Relaxed structures from a DFT study of these cases:
- an N dangling bond (backed by two Si) with added H near the interface of Si2N2O on Si(001)
- an N dangling bond (backed by two Si) near the interface of Si2N2O on Si(001)

They can include metastable forms and reference structures, such as a clean host or a free molecule. Learned potentials proposed many of the starting structures, and made any amorphous part.

A periodic cell (H7N50O25Si161, charge -1), relaxed in r2SCAN:
243
Lattice="11.5491 0 0 0 11.5491 0 -0.0578 0.2343 28.0609" pbc="T T T"
O 7.36 7.481 0.11
N 11.325 0.233 0.167
N 3.5 3.336 0.358
Si 9.493 3.912 0.714
Si 6.537 11.486 0.667
Si 1.38 0.338 0.89
Si 5.1 3.699 0.922
Si 5.891 7.631 0.861
Si 1.366 7.77 0.906
Si 9.699 0.1 0.98
Si 10.479 7.809 0.994
Si 2.072 4.027 1.135
Si 1.898 9.812 2.037
Si 5.814 1.81 2.104
Si 9.623 5.87 2.077
Si 5.961 9.646 2.094
Si 9.525 2.064 2.247
Si 5.585 5.711 2.184
Si 9.757 9.678 2.25
Si 1.671 2.091 2.409
Si 1.923 5.982 2.363
Si 7.645 5.816 3.445
Si 3.898 9.76 3.376
Si 3.807 1.919 3.483
Si 7.625 1.991 3.589
Si 11.474 5.777 3.597
Si 7.785 9.62 3.567
Si 0.092 9.751 3.615
Si 11.359 2.045 3.74
Si 3.827 5.931 3.689
Si 3.829 0.048 4.884
Si 3.834 3.883 4.868
Si 7.673 3.939 4.896
Si 7.683 7.706 4.911
Si 11.534 7.768 4.916
Si 3.867 7.898 4.914
Si 7.698 11.583 4.91
Si 11.512 0.078 5.012
Si 11.476 3.949 5.048
Si 5.745 3.94 6.249
Si 1.926 0.074 6.295
Si 5.758 0.064 6.256
Si 1.929 3.897 6.27
Si 9.543 3.938 6.338
Si 1.925 7.787 6.271
Si 5.77 7.805 6.299
Si 9.604 7.751 6.298
Si 9.578 11.598 6.335
Si 5.764 2.013 7.61
Si 1.941 5.829 7.612
Si 5.737 5.844 7.638
Si 1.924 2 7.651
Si 9.582 1.998 7.669
Si 9.588 5.842 7.692
Si 1.9 9.7 7.656
Si 5.763 9.726 7.665
Si 9.578 9.678 7.686
Si -0.016 2.003 8.998
Si 3.85 2.026 8.994
Si 7.658 2.009 9.017
Si 0.013 5.803 8.985
Si 3.825 5.821 9.015
Si 7.651 5.836 9.031
Si -0.017 9.692 9.023
Si 3.831 9.716 9.022
Si 7.659 9.723 9.057
Si 0.007 7.724 10.327
Si 3.827 7.756 10.337
Si -0.013 0.096 10.366
Si 3.84 0.129 10.366
Si 7.663 0.12 10.412
Si -0.002 3.901 10.402
Si 3.82 3.908 10.419
Si 7.663 3.905 10.418
Si 7.646 7.766 10.364
Si 9.616 7.731 11.642
Si 9.62 0.108 11.73
Si 1.919 0.167 11.726
Si 5.723 7.725 11.715
Si 1.92 7.762 11.701
Si 5.729 0.125 11.775
Si 1.898 3.905 11.82
Si 5.734 3.882 11.798
Si 9.616 3.897 11.768
Si 1.912 9.746 12.959
Si 5.705 9.676 12.994
Si 9.633 9.66 12.952
Si 5.749 5.815 13.125
Si 1.919 5.877 13.127
Si 9.577 5.862 13.066
Si 9.661 1.983 13.181
Si 1.893 2.001 13.265
Si 5.723 2.006 13.258
Si 7.679 9.532 14.212
Si 3.781 9.694 14.346
Si 0.009 9.824 14.286
Si 11.491 6.009 14.403
Si 7.736 1.928 14.529
Si 3.852 5.808 14.52
Si 7.68 5.772 14.477
Si -0.027 2.048 14.695
Si 3.792 1.986 14.715
Si 7.677 11.358 15.599
Si 7.616 7.742 15.742
Si 3.784 7.808 15.741
Si 11.5 8.01 15.689
Si 7.824 3.875 15.902
Si -0.018 4.201 15.855
Si 3.808 11.438 15.917
Si 11.438 11.5 15.936
Si 3.805 4.007 16.095
Si 5.862 10.678 16.898
Si 9.543 8.188 16.966
Si 1.841 7.873 17.08
Si 5.675 8.163 17.074
Si 5.902 3.665 17.228
Si 9.38 11.083 17.178
Si 9.719 4.405 17.34
Si 1.785 4.656 17.325
Si 1.825 11.111 17.253
O 9.303 0.981 18.006
N 1.678 6.312 18.028
N 1.896 9.455 17.981
N 9.109 9.578 18.062
H 10.081 3.274 18.225
N 6.099 2.183 18.253
O 5.314 7.263 18.436
O 1.485 3.514 18.486
Si 9.658 6.55 18.531
N 1.931 0.671 18.596
N 6.331 4.676 18.618
Si 6.164 0.487 18.724
N 8.157 7.126 19.02
Si 1.734 2.216 19.412
Si 5.607 5.999 19.44
Si 8.866 1.445 19.482
Si 6.664 3.252 19.496
Si 8.246 8.724 19.482
N 4.855 11.217 19.605
Si 3.316 0.352 19.703
Si 1.091 6.557 19.68
N 10.99 7.018 19.666
Si 1.636 9.458 19.685
N 7.503 0.48 19.874
N 3.381 2.064 19.949
O 6.802 9.394 19.931
N 8.264 3.007 19.961
N 4.168 5.146 20
O 0.058 9.642 20.028
N 2.095 7.915 20.338
O 10.139 1.164 20.449
Si 4.144 3.425 20.644
N 2.504 10.641 20.599
Si 10.817 8.385 20.718
Si 5.51 10.008 20.743
O 5.73 3.096 20.836
N 1.366 5.31 20.767
N 0.821 2.492 20.939
O 6.275 6.476 20.881
N 9.2 8.749 20.953
Si 3.03 5.477 21.221
N 4.719 8.6 21.444
Si 7.499 0.331 21.584
Si 10.857 2.072 21.589
Si 8.441 3.268 21.673
O 10.053 3.498 21.79
Si 1.363 3.909 21.774
Si 3.069 8.128 21.8
N 3.079 3.881 21.867
N 6.028 11.139 21.985
H 7.696 4.435 22.121
Si 5.909 7.463 22.117
O -0.028 8.205 22.185
Si 2.416 10.778 22.272
N 8.718 10.972 22.336
N 8.044 1.77 22.483
N 3.052 6.58 22.512
Si 8.672 9.285 22.477
O 3.608 11.728 22.719
N 7.144 8.507 22.773
O 1.072 11.421 22.849
N 2.582 9.259 22.984
Si 5.131 0.324 23.21
N 10.755 1.427 23.217
Si 9.139 0.715 23.399
N 5.173 2.034 23.389
H 6.044 2.544 23.373
N 0.813 4.267 23.431
N 5.373 6.401 23.486
H 6.718 8.932 23.597
Si 11.094 8.08 23.74
Si 0.812 1.086 23.889
O 7.941 6.072 23.873
N 10.531 6.501 23.935
N 9.727 9.123 23.92
N 2.201 2.124 23.96
Si 3.77 5.978 23.985
Si 3.876 2.612 24.294
N 3.495 4.317 24.443
Si 11.316 5.103 24.414
Si 6.52 5.976 24.619
Si 2.191 9.363 24.637
Si 1.891 3.678 24.662
Si 9.209 5.949 24.821
N 0.872 8.224 24.848
N 5.396 11.352 24.811
N 8.52 11.568 24.903
N 9.87 4.355 25.012
H 1.786 10.699 24.956
H 5.19 10.411 25.119
O 6.547 4.469 25.227
Si 9.203 10.034 25.278
N 3.198 6.783 25.411
O 0.566 0.72 25.456
O 3.456 9.296 25.734
O 6.434 7.104 25.8
N 0.657 5.541 25.876
Si 1.503 6.99 25.873
N 4.125 2.078 25.968
Si 5.412 0.972 26.062
N 6.858 1.953 26.145
O 8.078 9.197 26.122
O 8.924 6.69 26.244
N 9.788 1.742 26.327
N 1.629 3.247 26.334
O 10.409 10.493 26.286
Si 8.254 0.98 26.361
Si 9.758 3.437 26.44
Si 10.974 0.48 26.54
Si 6.871 3.622 26.594
Si 7.705 7.707 26.609
Si 3.547 7.943 26.646
Si 2.939 2.438 27.139
Si 0.792 4.427 27.251
N 8.366 3.886 27.362
N 1.985 7.677 27.392
O 5.443 11.655 27.455
O 5.782 4.234 27.581
H 10.02 8.187 27.643
N 10.785 3.983 27.694
O 4.71 8.024 27.734
O 2.405 1.018 27.788
N 8.138 0.287 28.002

A periodic cell (H7N50O25Si161, charge +1), relaxed in r2SCAN:
243
Lattice="11.5491 0 0 0 11.5491 0 -0.0578 0.2343 28.0609" pbc="T T T"
O 7.375 7.466 0.097
N 11.335 0.224 0.162
N 3.515 3.326 0.359
Si 9.501 3.901 0.71
Si 6.551 11.474 0.663
Si 1.389 0.325 0.893
Si 5.117 3.693 0.912
Si 5.915 7.625 0.868
Si 1.372 7.761 0.906
Si 9.707 0.091 0.976
Si 10.481 7.802 0.988
Si 2.088 4.014 1.141
Si 1.899 9.802 2.039
Si 5.82 1.803 2.098
Si 9.621 5.864 2.072
Si 5.971 9.641 2.096
Si 9.524 2.056 2.244
Si 5.591 5.704 2.181
Si 9.757 9.671 2.248
Si 1.672 2.08 2.41
Si 1.921 5.974 2.364
Si 7.642 5.809 3.447
Si 3.899 9.756 3.373
Si 3.808 1.915 3.479
Si 7.622 1.987 3.589
Si 11.467 5.775 3.593
Si 7.786 9.62 3.572
Si 0.089 9.749 3.613
Si 11.355 2.043 3.736
Si 3.828 5.926 3.685
Si 3.819 0.045 4.881
Si 3.823 3.88 4.866
Si 7.654 3.933 4.901
Si 7.671 7.704 4.91
Si 11.521 7.767 4.911
Si 3.858 7.897 4.909
Si 7.686 11.584 4.914
Si 11.499 0.077 5.008
Si 11.46 3.948 5.044
Si 1.912 0.077 6.29
Si 5.74 0.065 6.26
Si 1.912 3.902 6.263
Si 5.722 3.934 6.259
Si 9.526 3.938 6.337
Si 1.91 7.792 6.263
Si 5.755 7.806 6.298
Si 9.59 7.753 6.294
Si 9.565 11.601 6.335
Si 1.894 2.006 7.644
Si 5.725 2.006 7.628
Si 1.915 5.837 7.603
Si 5.709 5.849 7.638
Si 1.877 9.704 7.649
Si 9.557 2 7.669
Si 9.565 5.846 7.686
Si 5.738 9.728 7.666
Si 9.556 9.68 7.682
Si 3.796 2.025 9.012
Si 7.631 2.012 9.018
Si 11.507 2.01 8.996
Si -0.012 5.813 8.976
Si 3.79 5.834 9.011
Si 7.626 5.844 9.024
Si 3.8 9.722 9.021
Si 11.507 9.697 9.018
Si 7.636 9.729 9.053
Si 11.525 7.731 10.323
Si 3.784 7.768 10.34
Si 3.766 0.12 10.386
Si 7.628 0.124 10.413
Si 11.501 0.1 10.361
Si 3.774 3.927 10.414
Si 7.631 3.916 10.409
Si 11.517 3.915 10.392
Si 7.615 7.774 10.357
Si 9.583 7.742 11.636
Si 9.591 0.117 11.728
Si 5.686 7.748 11.703
Si 1.875 7.766 11.713
Si 1.84 0.127 11.775
Si 5.676 0.161 11.755
Si 1.854 3.918 11.822
Si 5.694 3.913 11.776
Si 9.585 3.912 11.754
Si 1.783 9.697 13.048
Si 5.611 9.715 12.957
Si 9.581 9.666 12.952
Si 5.706 5.841 13.111
Si 1.876 5.889 13.14
Si 9.545 5.875 13.057
Si 5.678 2.05 13.234
Si 9.638 2.003 13.164
Si 1.871 2.007 13.251
Si 7.593 9.649 14.143
Si 3.712 9.717 14.345
Si 11.437 6.001 14.424
Si 11.404 9.73 14.43
Si 7.701 2.004 14.485
Si 3.819 5.817 14.518
Si 7.646 5.823 14.457
Si 3.765 2.008 14.706
Si 11.507 2.034 14.666
Si 7.406 7.849 15.619
Si 7.608 11.458 15.559
Si 3.678 7.822 15.716
Si 0.056 4.169 15.827
Si 7.797 3.939 15.888
Si 11.288 7.875 15.907
Si 3.767 11.469 15.906
Si 11.429 11.528 15.951
Si 3.821 4.015 16.093
Si 5.817 10.746 16.89
Si 1.778 7.865 17.1
Si 5.542 8.233 17.054
Si 9.127 8.348 17.056
Si 9.346 11.318 17.107
Si 5.911 3.695 17.244
Si 9.782 4.386 17.26
Si 1.833 4.638 17.337
Si 1.818 11.119 17.27
O 9.266 1.19 17.956
N 1.899 9.449 17.979
N 9.042 9.836 18.029
N 1.72 6.292 18.052
N 6.115 2.226 18.276
H 10.119 3.453 18.351
O 5.387 7.289 18.424
O 1.501 3.508 18.497
N 8.603 7.46 18.542
N 1.949 0.668 18.614
N 6.369 4.726 18.622
Si 9.9 6.399 18.627
Si 6.174 0.524 18.732
Si 1.759 2.212 19.428
Si 5.583 6.011 19.438
Si 8.368 8.962 19.444
Si 8.874 1.512 19.486
Si 6.687 3.297 19.514
N 4.888 11.217 19.617
Si 3.342 0.345 19.716
Si 1.215 6.527 19.715
N 11.081 6.978 19.694
Si 1.674 9.45 19.685
N 7.541 0.496 19.857
N 3.413 2.061 19.95
O 6.859 9.38 19.903
N 8.281 3.058 19.989
N 4.19 5.162 20.035
O 0.075 9.605 19.995
N 2.139 7.913 20.349
O 10.169 1.193 20.407
N 2.528 10.626 20.597
Si 4.172 3.408 20.67
Si 10.873 8.377 20.741
Si 5.553 10.003 20.744
N 1.409 5.292 20.807
O 6.415 6.529 20.784
N 0.854 2.485 20.949
O 5.762 3.122 20.851
N 9.23 8.702 20.913
Si 3.07 5.461 21.279
N 4.774 8.571 21.415
Si 7.544 0.325 21.575
Si 10.883 2.067 21.587
Si 8.467 3.266 21.715
O 10.082 3.495 21.794
Si 1.403 3.879 21.813
Si 3.125 8.127 21.82
N 3.122 3.862 21.893
N 6.081 11.123 21.982
Si 5.976 7.438 22.087
H 7.723 4.422 22.187
O 0.005 8.189 22.191
Si 2.459 10.778 22.276
N 8.783 10.955 22.288
N 8.085 1.748 22.479
N 3.082 6.584 22.537
Si 8.715 9.274 22.474
O 3.659 0.196 22.655
N 7.199 8.485 22.746
O 1.113 11.415 22.846
N 2.645 9.264 22.991
Si 5.169 0.324 23.203
N 10.789 1.407 23.201
Si 9.183 0.689 23.395
N 5.205 2.034 23.382
N 0.845 4.252 23.442
N 5.423 6.366 23.436
H 6.086 2.526 23.454
H 6.802 8.844 23.616
Si 11.13 8.064 23.761
Si 0.847 1.078 23.893
O 7.982 6.06 23.856
N 10.565 6.488 23.935
N 9.764 9.113 23.904
N 2.232 2.12 23.956
Si 3.815 5.971 24.005
Si 3.907 2.602 24.304
Si 11.348 5.09 24.425
N 3.527 4.311 24.452
Si 6.56 5.952 24.598
Si 2.23 9.36 24.649
Si 1.921 3.672 24.686
Si 9.239 5.932 24.822
N 0.917 8.211 24.843
N 5.408 11.34 24.798
H 1.812 10.696 24.948
N 8.539 11.544 24.878
N 9.901 4.341 25.007
H 5.218 10.393 25.1
O 6.577 4.449 25.206
Si 9.225 10.019 25.274
N 3.247 6.785 25.416
O 0.588 0.707 25.451
O 3.484 9.298 25.745
O 6.455 7.09 25.766
N 0.703 5.523 25.872
Si 1.546 6.974 25.879
N 4.143 2.062 25.97
Si 5.427 0.952 26.063
N 6.873 1.934 26.123
O 8.095 9.172 26.092
O 8.94 6.671 26.238
Si 8.269 0.964 26.349
N 9.805 1.723 26.3
N 1.647 3.225 26.341
O 10.433 10.479 26.27
Si 9.776 3.418 26.436
Si 10.993 0.469 26.537
Si 6.888 3.602 26.585
Si 7.718 7.688 26.6
Si 3.577 7.946 26.66
Si 2.958 2.42 27.151
N 8.381 3.866 27.349
Si 0.81 4.408 27.262
N 2.012 7.668 27.394
O 5.46 11.632 27.447
O 5.792 4.217 27.562
H 10.023 8.188 27.637
N 10.798 3.97 27.689
O 4.744 8.028 27.733
O 2.421 1.001 27.793
N 8.152 0.275 27.987

A periodic cell (H7N50O25Si161, net moment 1 μB), relaxed in r2SCAN:
243
Lattice="11.5491 0 0 0 11.5491 0 -0.0578 0.2343 28.0609" pbc="T T T"
O 7.374 7.464 0.093
N 11.335 0.232 0.159
N 3.514 3.332 0.354
Si 9.503 3.908 0.706
Si 6.551 11.481 0.659
Si 1.389 0.333 0.887
Si 5.115 3.697 0.911
Si 5.915 7.625 0.864
Si 1.376 7.764 0.902
Si 9.708 0.097 0.972
Si 10.485 7.806 0.986
Si 2.086 4.02 1.135
Si 1.901 9.807 2.034
Si 5.82 1.807 2.097
Si 9.624 5.867 2.071
Si 5.972 9.644 2.09
Si 9.526 2.061 2.241
Si 5.592 5.706 2.182
Si 9.759 9.675 2.244
Si 1.674 2.086 2.407
Si 1.924 5.977 2.362
Si 7.645 5.81 3.447
Si 3.901 9.758 3.37
Si 3.809 1.917 3.479
Si 7.625 1.989 3.587
Si 11.471 5.776 3.593
Si 7.788 9.621 3.568
Si 0.092 9.751 3.61
Si 11.358 2.045 3.734
Si 3.829 5.928 3.685
Si 3.822 0.046 4.88
Si 3.826 3.881 4.867
Si 7.659 3.934 4.901
Si 7.675 7.706 4.909
Si 11.524 7.769 4.91
Si 3.861 7.898 4.909
Si 7.69 11.584 4.911
Si 11.502 0.079 5.007
Si 11.464 3.949 5.045
Si 1.915 0.076 6.291
Si 5.745 0.064 6.259
Si 1.915 3.9 6.266
Si 5.726 3.933 6.26
Si 9.53 3.937 6.338
Si 1.913 7.791 6.263
Si 5.758 7.806 6.298
Si 9.594 7.753 6.294
Si 9.568 11.6 6.334
Si 1.899 2.003 7.647
Si 5.731 2.005 7.628
Si 1.919 5.835 7.605
Si 5.715 5.847 7.639
Si 9.562 1.998 7.671
Si 9.569 5.845 7.688
Si 1.88 9.702 7.651
Si 5.744 9.727 7.666
Si 9.56 9.679 7.684
Si 3.804 2.019 9.013
Si 7.636 2.009 9.022
Si 11.511 2.007 9
Si -0.008 5.81 8.98
Si 3.795 5.83 9.013
Si 7.63 5.841 9.027
Si 3.805 9.718 9.021
Si 11.511 9.695 9.02
Si 7.64 9.726 9.056
Si -0.019 7.728 10.326
Si 3.791 7.764 10.34
Si 3.776 0.113 10.388
Si 7.635 0.12 10.417
Si 11.506 0.097 10.366
Si 3.778 3.921 10.416
Si 7.636 3.912 10.414
Si 11.52 3.911 10.397
Si 7.621 7.771 10.361
Si 9.589 7.735 11.642
Si 9.597 0.113 11.735
Si 5.692 7.738 11.706
Si 1.883 7.762 11.713
Si 1.851 0.126 11.774
Si 5.685 0.147 11.762
Si 1.86 3.914 11.826
Si 5.697 3.905 11.78
Si 9.589 3.909 11.763
Si 1.796 9.699 13.042
Si 5.63 9.699 12.969
Si 9.595 9.66 12.957
Si 5.713 5.831 13.115
Si 1.876 5.886 13.142
Si 9.55 5.872 13.069
Si 5.684 2.037 13.235
Si 9.641 1.998 13.172
Si 1.869 2.003 13.256
Si 7.613 9.613 14.161
Si 3.722 9.709 14.345
Si 11.446 6.005 14.433
Si 11.426 9.72 14.427
Si 7.699 1.996 14.491
Si 3.821 5.815 14.518
Si 7.645 5.805 14.467
Si 3.768 2.006 14.705
Si 11.509 2.047 14.68
Si 7.62 11.439 15.55
Si 3.685 7.818 15.724
Si 7.461 7.819 15.655
Si 0.012 4.183 15.847
Si 7.83 3.921 15.898
Si 11.298 7.885 15.907
Si 3.774 11.463 15.904
Si 11.429 11.522 15.942
Si 3.812 4.015 16.095
Si 5.828 10.732 16.881
Si 5.566 8.216 17.04
Si 1.776 7.862 17.102
Si 9.193 8.262 17.119
Si 9.347 11.272 17.104
Si 5.919 3.69 17.224
Si 9.757 4.437 17.315
Si 1.809 4.649 17.332
Si 1.817 11.115 17.264
O 9.261 1.14 17.955
N 1.898 9.453 17.98
N 9.052 9.806 18.025
N 1.723 6.298 18.054
H 10.09 3.302 18.199
N 6.112 2.219 18.265
O 5.384 7.286 18.418
O 1.499 3.509 18.492
N 1.951 0.668 18.608
N 6.364 4.719 18.614
N 8.612 7.446 18.57
Si 6.179 0.518 18.719
Si 9.65 6.167 19.078
Si 1.757 2.213 19.419
Si 5.583 6.008 19.426
Si 8.366 8.94 19.436
Si 8.875 1.498 19.473
Si 6.684 3.289 19.502
N 4.889 11.22 19.606
Si 3.345 0.35 19.706
Si 1.168 6.547 19.705
N 11.07 7.022 19.695
Si 1.67 9.46 19.686
N 7.537 0.488 19.855
N 3.41 2.065 19.947
O 6.857 9.38 19.908
N 8.274 3.037 19.979
N 4.189 5.163 20.026
O 0.085 9.652 20.022
N 2.132 7.922 20.348
O 10.165 1.186 20.407
N 2.54 10.634 20.598
Si 4.167 3.417 20.659
Si 10.88 8.396 20.73
Si 5.552 10.005 20.733
O 5.756 3.122 20.842
N 1.4 5.298 20.789
O 6.406 6.528 20.781
N 0.852 2.485 20.944
N 9.232 8.716 20.919
Si 3.056 5.47 21.257
N 4.769 8.578 21.411
Si 7.537 0.33 21.569
Si 10.88 2.067 21.577
Si 8.467 3.27 21.693
O 10.081 3.493 21.79
Si 1.394 3.892 21.794
Si 3.118 8.132 21.808
N 3.113 3.872 21.882
N 6.073 11.127 21.977
Si 5.971 7.446 22.075
H 7.722 4.427 22.165
O 0.006 8.235 22.199
Si 2.46 10.781 22.273
N 8.77 10.962 22.297
N 8.079 1.756 22.474
N 3.077 6.587 22.526
Si 8.711 9.279 22.469
O 3.653 0.199 22.679
N 7.194 8.487 22.744
O 1.112 11.413 22.846
N 2.65 9.268 22.991
Si 5.169 0.326 23.2
N 10.786 1.41 23.198
Si 9.175 0.7 23.388
N 5.206 2.037 23.382
H 6.083 2.539 23.424
N 0.842 4.26 23.435
N 5.418 6.372 23.432
H 6.787 8.858 23.604
Si 11.128 8.083 23.756
Si 0.842 1.081 23.884
O 7.98 6.065 23.851
N 10.567 6.502 23.929
N 9.751 9.119 23.913
N 2.229 2.122 23.954
Si 3.81 5.976 23.989
Si 3.904 2.607 24.294
N 3.525 4.315 24.445
Si 11.348 5.102 24.417
Si 6.556 5.962 24.59
Si 2.233 9.367 24.644
Si 1.919 3.675 24.671
Si 9.24 5.946 24.812
N 0.913 8.226 24.846
N 5.416 11.348 24.798
N 8.537 11.559 24.881
N 9.9 4.355 25.004
H 1.825 10.705 24.951
H 5.22 10.402 25.101
O 6.574 4.462 25.208
Si 9.218 10.029 25.274
O 0.584 0.713 25.447
N 3.242 6.788 25.407
O 3.487 9.301 25.745
O 6.454 7.101 25.76
N 0.694 5.538 25.871
Si 1.542 6.985 25.872
N 4.142 2.07 25.965
Si 5.428 0.963 26.057
N 6.873 1.946 26.127
O 8.088 9.189 26.104
O 8.94 6.687 26.23
Si 8.269 0.976 26.347
N 9.804 1.736 26.304
N 1.647 3.238 26.332
O 10.425 10.489 26.273
Si 9.777 3.432 26.431
Si 10.99 0.477 26.533
Si 6.888 3.615 26.583
Si 7.715 7.699 26.594
Si 3.578 7.945 26.652
Si 2.956 2.429 27.141
N 8.382 3.88 27.347
Si 0.81 4.42 27.253
N 2.015 7.67 27.391
O 5.458 11.644 27.445
O 5.794 4.226 27.565
H 10.026 8.189 27.636
N 10.799 3.98 27.686
O 4.743 8.023 27.73
O 2.418 1.011 27.787
N 8.152 0.284 27.987

A periodic cell (H7N50O25Si161, charge -1), relaxed in r2SCAN:
243
Lattice="11.5491 0 0 0 11.5491 0 -0.0578 0.2343 28.0609" pbc="T T T"
O 7.374 7.465 0.093
N 11.335 0.237 0.159
N 3.514 3.334 0.352
Si 9.506 3.913 0.706
Si 6.551 11.486 0.659
Si 1.39 0.337 0.885
Si 5.114 3.698 0.913
Si 5.915 7.624 0.862
Si 1.38 7.764 0.9
Si 9.709 0.1 0.971
Si 10.488 7.804 0.986
Si 2.086 4.022 1.131
Si 1.902 9.808 2.032
Si 5.82 1.807 2.099
Si 9.627 5.866 2.073
Si 5.972 9.644 2.087
Si 9.528 2.062 2.24
Si 5.594 5.706 2.184
Si 9.761 9.675 2.24
Si 1.676 2.087 2.406
Si 1.926 5.976 2.362
Si 7.647 5.805 3.447
Si 3.902 9.755 3.37
Si 3.81 1.914 3.48
Si 7.627 1.986 3.587
Si 11.474 5.771 3.593
Si 7.789 9.617 3.565
Si 0.092 9.747 3.608
Si 11.36 2.041 3.734
Si 3.83 5.923 3.687
Si 3.823 0.042 4.881
Si 3.828 3.876 4.87
Si 7.661 3.929 4.903
Si 7.676 7.701 4.907
Si 11.525 7.763 4.909
Si 3.862 7.893 4.91
Si 7.691 11.579 4.911
Si 11.503 0.073 5.006
Si 11.466 3.943 5.046
Si 1.915 0.068 6.291
Si 5.747 0.056 6.259
Si 1.917 3.89 6.269
Si 5.729 3.925 6.263
Si 9.532 3.929 6.341
Si 9.595 7.745 6.294
Si 1.913 7.782 6.263
Si 5.761 7.797 6.297
Si 9.57 11.592 6.335
Si 5.734 1.995 7.631
Si 1.92 5.826 7.607
Si 5.716 5.839 7.641
Si 1.879 9.692 7.649
Si 1.9 1.992 7.651
Si 9.563 1.989 7.673
Si 9.571 5.837 7.69
Si 5.747 9.716 7.665
Si 9.562 9.67 7.684
Si 3.806 2.002 9.016
Si 7.638 1.998 9.026
Si 11.512 1.995 9.005
Si -0.007 5.799 8.983
Si 3.796 5.816 9.015
Si 7.632 5.831 9.03
Si 3.806 9.701 9.015
Si 11.512 9.683 9.022
Si 7.642 9.715 9.057
Si -0.018 7.717 10.33
Si 3.791 7.751 10.341
Si 3.779 0.089 10.384
Si 7.638 0.106 10.42
Si 3.778 3.905 10.416
Si 7.638 3.902 10.419
Si 11.52 3.9 10.402
Si 7.623 7.761 10.365
Si 11.507 11.633 10.37
Si 9.591 7.721 11.648
Si 9.598 0.1 11.742
Si 1.885 7.746 11.716
Si 5.691 7.723 11.709
Si 1.857 0.108 11.772
Si 5.684 0.124 11.76
Si 1.862 3.898 11.829
Si 5.695 3.889 11.78
Si 9.589 3.898 11.772
Si 9.598 9.646 12.964
Si 1.796 9.682 13.046
Si 5.64 9.68 12.979
Si 5.713 5.816 13.117
Si 1.873 5.87 13.147
Si 9.551 5.861 13.08
Si 5.68 2.013 13.226
Si 9.639 1.984 13.181
Si 1.868 1.981 13.253
Si 7.622 9.58 14.179
Si 3.724 9.695 14.347
Si 11.451 5.98 14.444
Si 11.429 9.695 14.438
Si 7.683 1.982 14.486
Si 3.819 5.803 14.52
Si 7.638 5.78 14.471
Si 3.767 1.998 14.701
Si 11.517 2.042 14.681
Si 7.628 11.424 15.543
Si 3.687 7.808 15.728
Si 7.491 7.783 15.679
Si 7.856 3.896 15.892
Si 11.515 4.159 15.86
Si 11.296 7.86 15.922
Si 3.778 11.454 15.902
Si 11.431 11.513 15.934
Si 3.802 4.004 16.097
Si 5.837 10.719 16.874
Si 5.58 8.204 17.032
Si 1.774 7.856 17.108
Si 9.354 11.253 17.103
Si 5.929 3.683 17.204
Si 9.215 8.208 17.174
Si 9.72 4.524 17.328
Si 1.781 4.648 17.325
Si 1.817 11.111 17.261
O 9.269 1.122 17.951
N 1.897 9.454 17.983
N 9.064 9.797 18.025
H 10.028 3.313 18.13
N 1.723 6.296 18.056
N 6.115 2.212 18.258
O 5.376 7.287 18.416
O 1.496 3.508 18.495
N 1.956 0.668 18.605
N 6.354 4.713 18.603
N 8.604 7.445 18.613
Si 6.189 0.514 18.709
Si 9.544 6.117 19.335
Si 1.754 2.214 19.415
Si 5.581 6.006 19.416
Si 8.367 8.941 19.438
Si 8.878 1.493 19.462
Si 6.681 3.288 19.492
N 4.896 11.228 19.597
Si 3.353 0.359 19.699
Si 1.138 6.576 19.697
N 11.077 7.102 19.672
Si 1.679 9.475 19.691
N 7.543 0.478 19.85
N 3.407 2.071 19.947
O 6.856 9.385 19.918
N 8.264 3.018 19.974
N 4.179 5.17 20.016
O 0.11 9.717 20.062
N 2.143 7.935 20.349
O 10.162 1.183 20.409
Si 4.159 3.432 20.648
N 2.565 10.644 20.603
Si 10.894 8.437 20.722
Si 5.553 10.015 20.728
O 5.747 3.131 20.834
N 1.382 5.317 20.781
O 6.385 6.529 20.78
N 0.848 2.487 20.944
N 9.243 8.753 20.925
Si 3.04 5.485 21.238
N 4.771 8.593 21.418
Si 7.537 0.342 21.564
Si 10.877 2.067 21.574
Si 8.47 3.288 21.673
O 10.083 3.49 21.796
Si 1.379 3.909 21.776
Si 3.119 8.142 21.803
N 3.099 3.886 21.87
N 6.069 11.142 21.974
Si 5.969 7.456 22.067
H 7.716 4.432 22.157
O 0.009 8.267 22.206
Si 2.467 10.789 22.274
N 8.758 10.974 22.312
N 8.077 1.771 22.471
N 3.076 6.594 22.519
Si 8.711 9.29 22.467
O 3.651 0.204 22.711
N 7.195 8.492 22.744
O 1.115 11.417 22.847
N 2.652 9.274 22.993
Si 5.175 0.334 23.2
N 10.784 1.412 23.199
Si 9.167 0.716 23.387
N 5.21 2.044 23.386
H 6.08 2.558 23.386
N 0.839 4.269 23.432
N 5.416 6.382 23.432
H 6.783 8.867 23.598
Si 11.128 8.1 23.752
Si 0.84 1.085 23.88
O 7.979 6.073 23.853
N 10.569 6.516 23.931
N 9.745 9.128 23.921
N 2.228 2.127 23.955
Si 3.808 5.982 23.976
Si 3.903 2.613 24.287
N 3.525 4.321 24.439
Si 11.348 5.114 24.412
Si 6.554 5.974 24.588
Si 2.236 9.376 24.642
Si 1.919 3.681 24.659
Si 9.241 5.96 24.809
N 5.429 11.357 24.801
N 0.911 8.24 24.851
N 8.537 11.573 24.888
N 9.9 4.367 25.005
H 1.834 10.715 24.955
H 5.231 10.412 25.103
O 6.572 4.476 25.214
Si 9.214 10.041 25.275
O 0.583 0.721 25.446
N 3.239 6.792 25.402
O 3.489 9.305 25.748
O 6.454 7.114 25.759
N 0.689 5.55 25.873
Si 1.539 6.995 25.867
N 4.142 2.076 25.962
Si 5.431 0.974 26.055
N 6.874 1.959 26.134
O 8.086 9.203 26.114
O 8.941 6.699 26.229
Si 8.27 0.987 26.349
N 9.805 1.748 26.311
N 1.648 3.249 26.327
O 10.421 10.499 26.279
Si 9.778 3.444 26.43
Si 10.989 0.486 26.531
Si 6.889 3.627 26.584
Si 7.716 7.709 26.592
Si 3.579 7.945 26.647
Si 2.955 2.436 27.134
Si 0.811 4.43 27.247
N 8.384 3.892 27.349
N 2.017 7.671 27.391
O 5.458 11.655 27.446
O 5.796 4.234 27.571
H 10.031 8.184 27.635
N 10.802 3.988 27.686
O 4.741 8.018 27.731
O 2.416 1.018 27.782
N 8.152 0.291 27.989
